Relaxed structures from a DFT study of S at the asymmetric 52.2° grain boundary (3 -4 0)/(2 -11 10) (Σ75) in bcc Mo

They can include metastable forms and reference structures, such as a clean host or a free molecule. Learned potentials proposed many of the starting structures, and made any amorphous part.

A form of the boundary (Mo292S4), relaxed in r2SCAN:
296
Lattice="9.4523 0 0.0049 -3.1508 15.7539 0.0126 1.7241 -2.2493 31.4031" pbc="T T T"
Mo 0.02 5.679 0.307
Mo 3.172 5.676 0.307
Mo 6.325 5.68 0.311
Mo 1.605 3.478 0.618
Mo 4.755 3.47 0.622
Mo 7.905 3.475 0.624
Mo 0.014 1.255 0.942
Mo 3.166 1.262 0.922
Mo 6.316 1.259 0.934
Mo -1.585 14.799 1.258
Mo 1.561 14.805 1.264
Mo 4.708 14.804 1.264
Mo -0.034 12.599 1.581
Mo 3.118 12.609 1.593
Mo 6.268 12.606 1.583
Mo -1.611 10.395 1.899
Mo 1.539 10.408 1.905
Mo 4.687 10.395 1.901
Mo -0.009 8.183 2.222
Mo 3.131 8.183 2.213
Mo 6.294 8.178 2.215
Mo 1.597 5.991 2.536
Mo 4.754 5.989 2.531
Mo 7.901 5.984 2.538
Mo 0.044 3.805 2.819
Mo 3.198 3.796 2.811
Mo 6.35 3.797 2.827
Mo 1.618 1.569 3.095
Mo 4.761 1.564 3.132
Mo 7.912 1.577 3.112
Mo 0.005 15.108 3.445
Mo 3.131 15.116 3.488
Mo 6.285 15.097 3.469
Mo -1.638 12.931 3.793
Mo 4.666 12.932 3.8
Mo 1.518 12.965 3.803
Mo -0.078 10.725 4.087
Mo 3.068 10.742 4.087
Mo 6.221 10.747 4.079
Mo 1.538 8.506 4.424
Mo 4.667 8.485 4.389
Mo 7.861 8.473 4.397
Mo 0.041 6.299 4.797
Mo 3.22 6.257 4.752
Mo 6.352 6.254 4.824
Mo 1.68 4.086 5.001
Mo 4.832 4.113 5.047
Mo 7.972 4.132 5.048
Mo 0.098 1.92 5.191
Mo 3.244 1.887 5.226
Mo 6.409 1.877 5.231
Mo 1.584 -0.354 5.596
Mo 7.838 -0.345 5.683
Mo 4.623 -0.346 5.86
Mo -0.191 13.253 6.075
Mo 2.994 13.349 6.1
Mo -1.768 11.039 6.238
Mo 1.403 11.17 6.221
Mo 6.118 13.193 6.169
Mo 4.513 11.104 6.27
Mo 6.171 8.786 6.38
Mo 3.069 8.764 6.521
Mo -0.039 8.866 6.616
Mo 1.747 6.442 6.936
Mo 4.896 6.597 7.192
S 9.629 0.145 7.336
Mo 4.972 1.972 7.297
Mo 8.131 2.081 7.327
Mo 0.249 4.302 7.272
Mo 6.525 4.271 7.311
Mo 3.421 4.374 7.297
Mo 8.03 6.427 7.315
Mo 1.875 2.144 7.379
S 1.27 8.15 8.453
Mo 7.385 8.941 8.458
Mo 4.722 9.598 8.506
Mo 2.074 10.373 8.524
Mo -0.541 11.224 8.507
Mo 1.035 13.4 8.536
Mo 6.261 11.848 8.585
Mo 3.644 12.558 8.585
Mo -1.636 14.096 8.692
Mo 5.642 -0.192 8.854
Mo 5.041 14.788 8.885
Mo 3.033 0.489 9.151
Mo 0.269 1.313 9.474
Mo 6.982 2.095 9.548
Mo 4.412 2.856 9.548
Mo 1.781 3.53 9.645
Mo 8.575 4.247 9.641
Mo 5.974 5.067 9.738
Mo 3.402 5.754 9.812
Mo 0.795 6.384 9.948
Mo 7.676 7.121 10.206
Mo 5.097 7.874 10.304
Mo 2.54 8.658 10.502
Mo -0.11 9.409 10.531
Mo 6.737 10.166 10.673
Mo 4.112 10.89 10.73
Mo 1.478 11.641 10.777
Mo -1.146 12.395 10.841
Mo 5.654 13.091 10.926
Mo 2.999 13.82 11.001
Mo 0.39 14.552 11.101
Mo 0.88 -0.496 11.258
Mo 7.66 0.224 11.383
Mo 5.021 0.966 11.48
Mo 2.407 1.71 11.6
Mo 9.205 2.453 11.751
Mo 6.573 3.202 11.838
Mo 3.949 3.937 11.893
Mo 1.33 4.66 11.997
Mo 8.17 5.385 12.122
Mo 5.555 6.125 12.241
Mo 2.951 6.839 12.338
Mo 0.341 7.591 12.449
Mo 7.189 8.336 12.592
Mo 4.585 9.085 12.711
Mo 1.973 9.816 12.791
Mo -0.637 10.558 12.876
Mo 6.178 11.306 12.99
Mo 3.541 12.045 13.077
Mo 0.908 12.765 13.163
Mo -1.721 13.493 13.268
Mo 5.083 14.233 13.365
Mo 5.592 -0.798 13.469
Mo 2.957 -0.071 13.578
Mo 9.775 0.668 13.702
Mo 7.126 1.399 13.808
Mo 4.5 2.129 13.905
Mo 1.884 2.872 14.013
Mo 8.709 3.613 14.122
Mo 6.078 4.346 14.221
Mo 3.461 5.075 14.33
Mo 0.85 5.816 14.433
Mo 7.69 6.555 14.55
Mo 5.073 7.288 14.659
Mo 2.457 8.028 14.768
Mo -0.153 8.773 14.876
Mo 6.683 9.515 14.98
Mo 4.052 10.246 15.086
Mo 1.431 10.987 15.191
Mo -1.195 11.724 15.292
Mo 5.623 12.45 15.392
Mo 2.993 13.184 15.493
Mo 0.359 13.919 15.597
Mo 0.87 -1.111 15.702
Mo 7.682 -0.387 15.808
Mo 5.049 0.349 15.911
Mo 2.419 1.083 16.012
Mo 9.236 1.809 16.112
Mo 6.611 2.546 16.213
Mo 3.99 3.287 16.318
Mo 1.359 4.018 16.424
Mo 8.195 4.76 16.528
Mo 5.585 5.505 16.636
Mo 2.969 6.245 16.745
Mo 0.352 6.978 16.854
Mo 7.192 7.717 16.972
Mo 4.581 8.457 17.074
Mo 1.964 9.187 17.183
Mo -0.667 9.92 17.282
Mo 6.157 10.661 17.391
Mo 3.542 11.404 17.499
Mo 0.916 12.134 17.596
Mo -1.734 12.865 17.702
Mo 5.085 13.604 17.826
Mo 2.45 14.331 17.935
Mo 2.959 -0.7 18.039
Mo 9.763 0.04 18.136
Mo 7.133 0.768 18.242
Mo 4.501 1.488 18.328
Mo 1.864 2.227 18.414
Mo 8.679 2.975 18.528
Mo 6.069 3.717 18.613
Mo 3.457 4.448 18.693
Mo 0.852 5.197 18.812
Mo 7.701 5.941 18.955
Mo 5.091 6.694 19.066
Mo 2.487 7.408 19.163
Mo -0.128 8.148 19.282
Mo 6.712 8.873 19.407
Mo 4.093 9.596 19.511
Mo 1.469 10.331 19.566
Mo -1.163 11.079 19.653
Mo 5.635 11.822 19.804
Mo 3.021 12.567 19.924
Mo 0.382 13.309 20.021
Mo 7.162 14.029 20.147
Mo 7.652 -1.019 20.303
Mo 5.043 -0.287 20.404
Mo 2.388 0.442 20.478
Mo 9.188 1.138 20.563
Mo 6.564 1.892 20.627
Mo 3.93 2.643 20.674
Mo 1.305 3.367 20.731
Mo 8.152 4.124 20.873
Mo 5.502 4.875 20.902
Mo 2.945 5.659 21.1
Mo 0.366 6.412 21.198
Mo 7.247 7.149 21.456
Mo 4.64 7.779 21.592
Mo 2.068 8.466 21.667
Mo -0.533 9.286 21.763
Mo 6.261 10.003 21.759
Mo 3.63 10.677 21.857
Mo 1.06 11.438 21.856
Mo 7.773 12.22 21.931
Mo 5.009 13.044 22.253
Mo 3.001 -1.255 22.52
Mo 2.4 13.725 22.55
Mo 9.678 -0.563 22.712
Mo 4.398 0.975 22.819
Mo 1.78 1.685 22.819
Mo 7.007 0.133 22.868
Mo 8.583 2.309 22.897
Mo 5.968 3.16 22.88
Mo 3.32 3.935 22.899
Mo 0.657 4.592 22.946
S 6.772 5.383 22.951
Mo 6.167 11.389 24.026
Mo 0.012 7.106 24.089
Mo 4.621 9.159 24.107
Mo 7.792 9.231 24.132
Mo 1.517 9.262 24.093
Mo -0.089 11.452 24.077
Mo 3.07 11.561 24.107
S -1.587 13.387 24.068
Mo 3.146 6.936 24.212
Mo 6.295 7.09 24.468
Mo 8.081 4.667 24.788
Mo 4.972 4.769 24.883
Mo 1.871 4.747 25.025
Mo 3.529 2.428 25.135
Mo 1.924 0.34 25.236
Mo 6.638 2.363 25.183
Mo 9.81 2.494 25.166
Mo 5.048 0.184 25.304
Mo 8.233 0.28 25.329
Mo 3.419 13.878 25.545
Mo 0.204 13.878 25.721
Mo 6.458 13.887 25.808
Mo 4.797 11.646 26.178
Mo 7.944 11.613 26.213
Mo 1.633 11.656 26.173
Mo 0.07 9.401 26.356
Mo 3.21 9.42 26.357
Mo 6.361 9.447 26.403
Mo 8 7.234 26.607
Mo 1.69 7.279 26.58
Mo 4.822 7.276 26.652
Mo 3.375 5.048 27.015
Mo 6.504 5.027 26.98
Mo 0.18 5.06 27.007
Mo 1.821 2.786 27.325
Mo 4.974 2.791 27.317
Mo 8.12 2.808 27.318
Mo 3.376 0.601 27.604
Mo 6.524 0.568 27.601
Mo 9.68 0.602 27.611
Mo 1.757 -1.564 27.935
Mo 4.911 -1.583 27.916
Mo 8.036 -1.575 27.959
Mo 0.13 11.956 28.292
Mo 3.281 11.969 28.272
Mo 6.424 11.964 28.31
Mo 1.692 9.736 28.578
Mo 4.843 9.737 28.593
Mo 7.998 9.728 28.585
Mo 0.141 7.549 28.866
Mo 3.288 7.543 28.873
Mo 6.444 7.542 28.868
Mo 4.911 5.35 29.191
Mo 8.051 5.349 29.182
Mo 1.748 5.355 29.189
Mo 3.355 3.138 29.503
Mo 6.503 3.124 29.499
Mo 9.653 3.138 29.506
Mo 1.773 0.927 29.821
Mo 4.924 0.924 29.811
Mo 8.075 0.934 29.823
Mo 3.334 -1.272 30.14
Mo 6.481 -1.272 30.14
Mo 9.627 -1.266 30.146
Mo 1.726 12.274 30.47
Mo 4.876 12.271 30.482
Mo 8.028 12.278 30.462
Mo 0.137 10.058 30.781
Mo 3.287 10.063 30.783
Mo 6.437 10.055 30.786
Mo 1.717 7.853 31.093
Mo 4.87 7.857 31.097
Mo 8.022 7.854 31.098
Mo 0.149 5.628 31.403
Mo 6.451 5.627 31.401
Mo 3.315 5.656 31.407

A form of the boundary (Mo290S4), relaxed in r2SCAN:
294
Lattice="9.4523 0 0.0079 -3.1508 15.7539 0.0051 0.6514 -3.6653 31.2038" pbc="T T T"
Mo -1.575 7.877 0
Mo 4.75 7.89 0.007
Mo 0.02 5.679 0.304
Mo 3.17 5.674 0.311
Mo 6.32 5.677 0.316
Mo 1.602 3.471 0.62
Mo 4.752 3.473 0.627
Mo 7.902 3.471 0.62
Mo 0.015 1.261 0.927
Mo 3.164 1.259 0.941
Mo 6.313 1.25 0.936
Mo -1.589 14.804 1.27
Mo 1.56 14.804 1.263
Mo 4.715 14.8 1.259
Mo -0.029 12.614 1.586
Mo 3.121 12.607 1.581
Mo 6.27 12.599 1.587
Mo -1.611 10.412 1.903
Mo 1.541 10.403 1.891
Mo 4.694 10.392 1.904
Mo -0.018 8.185 2.208
Mo 3.148 8.183 2.209
Mo 6.292 8.185 2.221
Mo 1.6 5.989 2.531
Mo 4.746 5.991 2.54
Mo 7.895 5.986 2.529
Mo 0.043 3.801 2.816
Mo 3.192 3.799 2.828
Mo 6.339 3.794 2.818
Mo 1.607 1.566 3.132
Mo 4.755 1.573 3.115
Mo 7.918 1.565 3.102
Mo -0.022 15.112 3.494
Mo 3.133 15.096 3.469
Mo 6.308 15.105 3.451
Mo 1.521 12.934 3.799
Mo 4.671 12.93 3.794
Mo -1.628 12.959 3.818
Mo 6.23 10.728 4.095
Mo -0.081 10.757 4.07
Mo 3.077 10.75 4.079
Mo -1.626 8.5 4.407
Mo 1.537 8.494 4.361
Mo 4.736 8.471 4.432
Mo 0.06 6.279 4.757
Mo 3.201 6.261 4.819
Mo 6.342 6.27 4.775
Mo 1.669 4.118 5.048
Mo 4.806 4.127 5.046
Mo 7.977 4.097 5.014
Mo 0.086 1.879 5.225
Mo 3.248 1.876 5.236
Mo 6.393 1.919 5.198
Mo 7.882 -0.364 5.608
Mo 4.675 -0.344 5.68
Mo 1.466 -0.353 5.859
Mo 6.115 13.24 6.085
Mo -0.147 13.34 6.114
Mo 4.549 11.029 6.237
Mo -1.754 11.115 6.247
Mo 2.984 13.196 6.175
Mo 1.393 11.107 6.258
Mo 3.026 8.78 6.391
Mo -0.072 8.855 6.409
Mo 6.283 8.789 6.636
Mo 7.968 6.509 6.944
Mo 1.71 6.56 7.216
S 6.463 0.138 7.339
Mo 1.808 1.977 7.304
Mo 4.969 2.079 7.33
Mo 0.244 4.309 7.256
Mo 3.348 4.268 7.316
Mo 6.53 4.318 7.26
Mo 4.879 6.456 7.278
Mo 8.166 2.138 7.375
S -0.168 7.718 8.507
Mo 4.297 8.958 8.454
Mo 1.585 9.614 8.528
Mo -1.095 10.311 8.545
Mo 5.809 11.183 8.509
Mo -2.114 13.37 8.543
Mo 3.112 11.833 8.586
Mo 0.473 12.506 8.586
Mo 4.669 14.09 8.699
Mo 5.022 -0.971 8.88
Mo 2.479 -0.203 8.859
Mo 9.325 0.488 9.144
Mo 6.552 1.32 9.469
Mo 3.818 2.118 9.542
Mo 1.244 2.89 9.55
Mo 8.07 3.569 9.628
Mo 5.438 4.289 9.632
Mo 2.828 5.093 9.746
Mo 7.017 6.487 9.741
Mo 0.229 5.769 9.847
Mo 4.554 7.139 10.21
Mo 2.006 7.895 10.353
Mo -0.676 8.697 10.557
Mo 6.19 9.409 10.552
Mo 3.591 10.184 10.686
Mo 0.963 10.9 10.755
Mo -1.681 11.635 10.795
Mo 5.148 12.4 10.843
Mo 2.49 13.105 10.924
Mo -0.163 13.823 11.004
Mo 0.379 -1.195 11.105
Mo 7.168 -0.482 11.254
Mo 4.498 0.241 11.377
Mo 1.861 0.977 11.471
Mo 8.698 1.732 11.589
Mo 6.049 2.481 11.737
Mo 3.419 3.226 11.832
Mo 0.795 3.948 11.907
Mo 7.629 4.705 11.972
Mo 5.034 5.42 12.11
Mo 2.406 6.139 12.259
Mo -0.201 6.863 12.369
Mo 6.645 7.62 12.462
Mo 4.034 8.359 12.612
Mo 1.426 9.107 12.726
Mo -1.201 9.861 12.858
Mo 5.652 10.582 12.906
Mo 3.02 11.324 13.007
Mo 0.38 12.065 13.094
Mo -2.257 12.792 13.166
Mo 4.566 13.509 13.268
Mo 5.072 -1.507 13.365
Mo 2.43 -0.781 13.466
Mo 9.246 -0.049 13.57
Mo 6.614 0.685 13.688
Mo 3.968 1.418 13.792
Mo 1.345 2.152 13.895
Mo 8.18 2.897 14.004
Mo 5.561 3.634 14.115
Mo 2.933 4.372 14.219
Mo 0.31 5.097 14.334
Mo 7.154 5.839 14.433
Mo 4.542 6.576 14.563
Mo 1.92 7.312 14.68
Mo -0.697 8.05 14.79
Mo 6.143 8.786 14.894
Mo 3.527 9.536 15.001
Mo 0.901 10.27 15.117
Mo -1.732 11.004 15.208
Mo 5.097 11.741 15.307
Mo 2.459 12.471 15.407
Mo -0.18 13.198 15.503
Mo 0.339 -1.825 15.603
Mo 7.159 -1.095 15.702
Mo 4.52 -0.367 15.798
Mo 1.882 0.363 15.898
Mo 8.711 1.1 15.997
Mo 6.078 1.834 16.088
Mo 3.452 2.568 16.204
Mo 0.836 3.318 16.311
Mo 7.676 4.054 16.415
Mo 5.059 4.792 16.525
Mo 2.438 5.527 16.642
Mo -0.175 6.265 16.772
Mo 6.669 7.007 16.871
Mo 4.046 7.732 16.986
Mo 1.418 8.47 17.09
Mo -1.2 9.207 17.201
Mo 5.634 9.952 17.31
Mo 3.011 10.686 17.413
Mo 0.365 11.418 17.517
Mo -2.267 12.153 17.635
Mo 4.549 12.885 17.739
Mo 1.908 13.611 17.84
Mo 2.413 -1.406 17.937
Mo 9.236 -0.688 18.039
Mo 6.6 0.039 18.111
Mo 3.96 0.78 18.198
Mo 1.327 1.522 18.299
Mo 8.18 2.243 18.347
Mo 5.553 2.996 18.479
Mo 2.945 3.744 18.593
Mo 0.334 4.484 18.743
Mo 7.18 5.24 18.836
Mo 4.573 5.964 18.946
Mo 1.945 6.684 19.095
Mo -0.65 7.399 19.233
Mo 6.184 8.156 19.298
Mo 3.56 8.878 19.373
Mo 0.93 9.623 19.468
Mo -1.719 10.372 19.616
Mo 5.119 11.127 19.734
Mo 2.481 11.863 19.828
Mo -0.189 12.586 19.951
Mo 6.6 13.299 20.1
Mo 7.142 -1.719 20.201
Mo 4.489 -1.001 20.281
Mo 1.831 -0.297 20.362
Mo 8.66 0.469 20.41
Mo 6.016 1.204 20.45
Mo 3.388 1.92 20.519
Mo 7.656 3.407 20.648
Mo 0.789 2.695 20.653
Mo 4.973 4.209 20.852
Mo 2.425 4.965 20.995
Mo 6.75 6.335 21.359
Mo -0.038 5.617 21.464
Mo 4.151 7.011 21.459
Mo 1.541 7.815 21.573
Mo -1.091 8.535 21.577
Mo 5.736 9.214 21.655
Mo 3.161 9.986 21.663
Mo 0.427 10.784 21.736
Mo -2.346 11.616 22.061
Mo 4.5 12.307 22.346
Mo 1.957 13.075 22.325
Mo 2.31 -1.986 22.506
Mo 6.507 -0.403 22.619
Mo 3.867 0.271 22.619
Mo 9.094 -1.266 22.662
Mo 1.17 0.921 22.696
Mo 8.074 1.793 22.66
Mo 5.394 2.49 22.677
S 7.147 4.386 22.698
Mo 2.682 3.146 22.751
Mo -1.186 9.966 23.83
Mo 2.1 5.648 23.927
Mo 0.449 7.786 23.945
Mo 3.631 7.836 23.889
Mo 6.735 7.795 23.949
Mo 2.01 10.024 23.875
Mo 5.171 10.127 23.901
S 0.516 11.966 23.866
Mo 5.269 5.544 23.989
Mo -0.989 5.594 24.262
Mo 0.696 3.315 24.569
Mo 7.052 3.249 24.796
Mo 3.953 3.324 24.814
Mo 5.586 0.997 24.947
Mo 3.995 -1.092 25.03
Mo 8.733 0.989 24.958
Mo 2.43 1.075 24.968
Mo 7.126 -1.236 25.091
Mo 0.864 -1.136 25.12
Mo 5.513 12.456 25.346
Mo 2.304 12.448 25.525
Mo -0.903 12.468 25.598
Mo 0.586 10.185 26.007
Mo 3.731 10.228 25.969
Mo 6.893 10.225 25.98
Mo -0.998 8.006 26.191
Mo 2.173 7.977 26.159
Mo 5.31 7.986 26.157
Mo 0.638 5.833 26.43
Mo 3.778 5.842 26.386
Mo 6.92 5.825 26.449
Mo 2.243 3.633 26.773
Mo 5.442 3.61 26.844
Mo 8.605 3.604 26.798
Mo 7.06 1.347 27.135
Mo 0.749 1.376 27.11
Mo 3.902 1.354 27.126
Mo 8.608 -0.855 27.387
Mo 2.308 -0.826 27.411
Mo 5.458 -0.83 27.406
Mo 3.846 -2.992 27.736
Mo 7.001 -3.008 27.711
Mo 0.671 -3.001 27.754
Mo -0.938 10.539 28.103
Mo 2.224 10.53 28.09
Mo 5.372 10.538 28.073
Mo 0.64 8.309 28.387
Mo 3.787 8.305 28.377
Mo 6.936 8.303 28.389
Mo -0.916 6.118 28.676
Mo 2.233 6.113 28.665
Mo 5.379 6.115 28.674
Mo 0.687 3.919 28.984
Mo 3.831 3.921 28.996
Mo 6.997 3.919 28.997
Mo 2.285 1.712 29.301
Mo 5.438 1.701 29.314
Mo 8.59 1.692 29.302
Mo 0.709 -0.495 29.618
Mo 3.858 -0.503 29.624
Mo 7.008 -0.511 29.619
Mo 2.264 -2.697 29.946
Mo 5.419 -2.7 29.942
Mo 8.569 -2.7 29.935
Mo 3.815 10.845 30.265
Mo 6.964 10.843 30.278
Mo 0.666 10.853 30.269
Mo -0.923 8.633 30.585
Mo 2.227 8.63 30.578
Mo 5.377 8.633 30.585
Mo 0.659 6.427 30.89
Mo 3.81 6.429 30.894
Mo 6.959 6.425 30.901
Mo 2.23 4.214 31.198

A form of the boundary (Mo290S4), relaxed in r2SCAN:
294
Lattice="9.4523 0 0.0016 -3.1508 15.7539 -0.0102 0.4947 -4.0168 31.178" pbc="T T T"
Mo -1.575 7.877 0
Mo 1.576 7.879 -0.001
Mo 4.731 7.856 -0.001
Mo 0.021 5.676 0.317
Mo 3.172 5.673 0.319
Mo 6.325 5.676 0.324
Mo 1.602 3.469 0.635
Mo 4.758 3.472 0.634
Mo 7.905 3.472 0.633
Mo 0.016 1.261 0.932
Mo 3.166 1.257 0.944
Mo 6.316 1.256 0.94
Mo -1.589 14.805 1.265
Mo 1.56 14.805 1.261
Mo 4.716 14.803 1.256
Mo -0.031 12.612 1.581
Mo 3.118 12.611 1.569
Mo 6.269 12.603 1.574
Mo -1.61 10.41 1.892
Mo 1.538 10.4 1.883
Mo 4.694 10.401 1.885
Mo -0.018 8.179 2.204
Mo 3.142 8.177 2.205
Mo 6.293 8.183 2.217
Mo 1.602 5.984 2.546
Mo 4.754 5.977 2.545
Mo 7.903 5.987 2.548
Mo 0.048 3.8 2.832
Mo 3.199 3.797 2.837
Mo 6.351 3.806 2.839
Mo 1.609 1.563 3.139
Mo 4.764 1.572 3.115
Mo 7.922 1.572 3.115
Mo 6.307 15.107 3.449
Mo -0.02 15.109 3.489
Mo 3.138 15.101 3.466
Mo 1.515 12.934 3.787
Mo 4.665 12.933 3.787
Mo -1.628 12.952 3.805
Mo -0.08 10.75 4.071
Mo 6.231 10.738 4.064
Mo 3.072 10.75 4.051
Mo -1.604 8.501 4.399
Mo 1.52 8.481 4.354
Mo 4.713 8.471 4.367
Mo 3.209 6.242 4.832
Mo 0.065 6.255 4.803
Mo 6.357 6.297 4.826
Mo 1.679 4.108 5.07
Mo 4.828 4.12 5.058
Mo 7.985 4.123 5.052
Mo 0.094 1.884 5.243
Mo 3.264 1.873 5.226
Mo 6.408 1.922 5.208
Mo 7.892 -0.365 5.62
Mo 4.685 -0.351 5.673
Mo 1.473 -0.364 5.836
Mo 2.971 13.19 6.125
Mo 6.113 13.224 6.072
Mo -0.144 13.338 6.134
Mo 4.523 11.021 6.221
Mo 1.378 11.086 6.233
Mo 3.008 8.784 6.336
Mo -1.724 11.154 6.255
Mo -0.075 8.762 6.451
Mo 6.268 8.903 6.496
Mo -1.372 6.535 7.143
Mo 1.819 1.883 7.288
Mo 4.99 2.04 7.325
Mo 3.376 4.214 7.304
Mo 6.566 4.293 7.298
Mo 4.881 6.359 7.287
Mo 1.77 6.602 7.251
S 6.447 0.036 7.355
Mo 8.164 2.127 7.392
Mo 0.267 4.376 7.351
Mo 4.123 8.849 8.474
Mo 1.454 9.45 8.483
Mo -1.214 10.098 8.518
Mo 5.682 11.112 8.498
S 6.546 8.032 8.605
Mo 3.009 11.695 8.563
Mo 0.36 12.349 8.568
Mo -2.21 13.238 8.554
Mo 4.558 13.92 8.681
Mo 4.927 -1.136 8.834
Mo 2.394 -0.353 8.854
Mo 9.244 0.342 9.101
Mo 6.497 1.14 9.471
Mo 3.763 1.932 9.511
Mo 1.18 2.699 9.544
Mo 5.352 4.083 9.65
Mo 8.004 3.367 9.659
Mo 2.75 4.906 9.749
Mo 0.154 5.587 9.811
Mo 7.041 6.21 9.966
Mo 4.419 6.947 10.198
Mo 1.845 7.711 10.273
Mo -0.708 8.416 10.394
Mo 6.096 9.252 10.58
Mo 3.482 10.008 10.668
Mo 0.844 10.707 10.714
Mo -1.775 11.449 10.762
Mo 5.05 12.225 10.856
Mo 2.391 12.923 10.899
Mo -0.251 13.646 10.986
Mo 0.293 -1.371 11.088
Mo 7.089 -0.665 11.24
Mo 4.416 0.052 11.355
Mo 1.783 0.796 11.457
Mo 8.629 1.531 11.59
Mo 5.969 2.282 11.745
Mo 3.341 3.031 11.823
Mo 0.724 3.763 11.897
Mo 7.559 4.472 12.021
Mo 4.939 5.216 12.125
Mo 2.32 5.956 12.225
Mo -0.288 6.674 12.329
Mo 6.553 7.412 12.472
Mo 3.942 8.167 12.577
Mo 1.323 8.911 12.676
Mo -1.287 9.638 12.77
Mo 5.547 10.407 12.911
Mo 2.913 11.134 12.987
Mo 0.285 11.868 13.058
Mo -2.34 12.597 13.153
Mo 4.984 -1.697 13.349
Mo 4.47 13.324 13.256
Mo 2.348 -0.972 13.454
Mo 9.163 -0.244 13.565
Mo 6.529 0.494 13.683
Mo 3.888 1.224 13.793
Mo 1.266 1.959 13.893
Mo 8.099 2.7 14.006
Mo 5.47 3.439 14.119
Mo 2.845 4.174 14.215
Mo 0.228 4.909 14.323
Mo 7.069 5.641 14.434
Mo 4.45 6.381 14.549
Mo 1.832 7.12 14.651
Mo -0.785 7.859 14.757
Mo 6.052 8.6 14.869
Mo 3.427 9.341 14.976
Mo 0.796 10.075 15.075
Mo -1.821 10.812 15.185
Mo 5.003 11.549 15.283
Mo 2.366 12.277 15.383
Mo -0.268 13.006 15.481
Mo -2.901 13.736 15.578
Mo 7.069 -1.288 15.695
Mo 4.436 -0.559 15.792
Mo 1.799 0.169 15.892
Mo 8.623 0.906 15.991
Mo 6.006 1.643 16.1
Mo 3.374 2.377 16.2
Mo 0.75 3.118 16.306
Mo 7.586 3.859 16.418
Mo 4.97 4.598 16.525
Mo 2.352 5.337 16.626
Mo -0.267 6.077 16.741
Mo 6.573 6.809 16.853
Mo 3.957 7.544 16.96
Mo 1.332 8.279 17.057
Mo -1.298 9.018 17.17
Mo 5.536 9.759 17.283
Mo 2.914 10.494 17.382
Mo 0.273 11.224 17.492
Mo -2.362 11.962 17.611
Mo 4.454 12.69 17.721
Mo 1.817 13.415 17.827
Mo 2.331 -1.606 17.92
Mo 9.142 -0.879 18.023
Mo 6.517 -0.15 18.118
Mo 3.888 0.584 18.189
Mo 1.254 1.311 18.264
Mo 8.089 2.08 18.406
Mo 5.478 2.807 18.499
Mo 2.859 3.551 18.599
Mo 0.248 4.306 18.703
Mo 7.089 5.044 18.847
Mo 4.481 5.762 18.95
Mo 1.863 6.502 19.05
Mo -0.757 7.246 19.154
Mo 6.078 7.955 19.278
Mo 3.46 8.687 19.352
Mo 0.833 9.436 19.431
Mo -1.827 10.187 19.585
Mo 5.019 10.922 19.719
Mo 2.385 11.666 19.82
Mo -0.287 12.383 19.935
Mo 6.509 13.089 20.088
Mo 7.052 -1.928 20.189
Mo 4.411 -1.205 20.276
Mo 1.751 -0.507 20.319
Mo 8.577 0.269 20.413
Mo 5.958 1.011 20.461
Mo 3.319 1.71 20.508
Mo 0.706 2.466 20.595
Mo 7.509 3.302 20.782
Mo 4.957 4.007 20.902
Mo 2.382 4.771 20.977
Mo -0.239 5.508 21.21
Mo 6.647 6.131 21.364
Mo 4.051 6.812 21.427
Mo 1.45 7.635 21.526
Mo -1.203 8.351 21.517
Mo 5.622 9.019 21.632
Mo 3.038 9.786 21.665
Mo 0.305 10.578 21.704
Mo -2.442 11.376 22.074
Mo 4.408 12.071 22.321
Mo 1.874 12.854 22.341
Mo 2.243 -2.202 22.495
Mo 9.011 -1.52 22.621
Mo 6.442 -0.631 22.607
Mo 3.793 0.023 22.612
S 0.255 3.686 22.57
Mo 1.119 0.606 22.677
Mo 8.016 1.62 22.657
Mo 5.348 2.268 22.692
Mo 2.679 2.869 22.702
Mo 6.535 7.342 23.824
Mo -1.362 9.591 23.784
S 0.355 11.682 23.82
Mo 5.031 5.116 23.924
Mo 1.921 5.359 23.888
Mo 0.236 7.425 23.877
Mo 3.425 7.504 23.871
Mo 1.811 9.678 23.851
Mo 4.982 9.835 23.888
Mo 8.174 5.183 24.032
Mo 0.534 2.815 24.68
Mo 6.876 2.956 24.724
Mo 3.793 2.934 24.839
Mo 5.424 0.632 24.943
Mo 8.526 0.564 24.921
Mo 6.945 -1.62 25.042
Mo 2.279 0.697 24.954
Mo 0.689 -1.506 25.103
Mo 3.831 -1.472 25.05
Mo 5.328 12.082 25.34
Mo 2.116 12.069 25.502
Mo -1.091 12.083 25.555
Mo 3.538 9.845 25.95
Mo 6.707 9.834 25.933
Mo 0.394 9.796 25.967
Mo -1.183 7.595 26.123
Mo 1.974 7.598 26.118
Mo 5.122 7.61 26.105
Mo 0.444 5.421 26.349
Mo 3.592 5.476 26.343
Mo 6.737 5.463 26.373
Mo 2.089 3.247 26.808
Mo 5.281 3.237 26.821
Mo 8.406 3.217 26.777
Mo 0.571 0.98 27.112
Mo 3.73 0.968 27.125
Mo 6.881 0.968 27.105
Mo 2.136 -1.215 27.389
Mo 5.287 -1.216 27.389
Mo 8.43 -1.234 27.37
Mo 0.494 -3.389 27.726
Mo 3.663 -3.383 27.709
Mo 6.822 -3.391 27.687
Mo 5.192 10.155 28.037
Mo -1.12 10.146 28.061
Mo 2.038 10.146 28.061
Mo 0.45 7.912 28.336
Mo 3.603 7.921 28.339
Mo 6.754 7.918 28.344
Mo -1.101 5.731 28.627
Mo 2.048 5.741 28.63
Mo 5.199 5.734 28.629
Mo 0.509 3.535 28.959
Mo 3.659 3.541 28.971
Mo 6.819 3.539 28.972
Mo 2.108 1.317 29.291
Mo 5.264 1.318 29.292
Mo 8.412 1.308 29.284
Mo 0.532 -0.885 29.601
Mo 3.684 -0.893 29.606
Mo 6.833 -0.894 29.595
Mo 2.086 -3.085 29.919
Mo 5.242 -3.087 29.915
Mo 8.39 -3.087 29.91
Mo 0.486 10.462 30.235
Mo 3.635 10.461 30.231
Mo 6.786 10.457 30.244
Mo -1.103 8.246 30.543
Mo 2.044 8.246 30.541
Mo 5.199 8.249 30.54
Mo 0.476 6.042 30.851
Mo 3.63 6.045 30.856
Mo 6.781 6.042 30.859
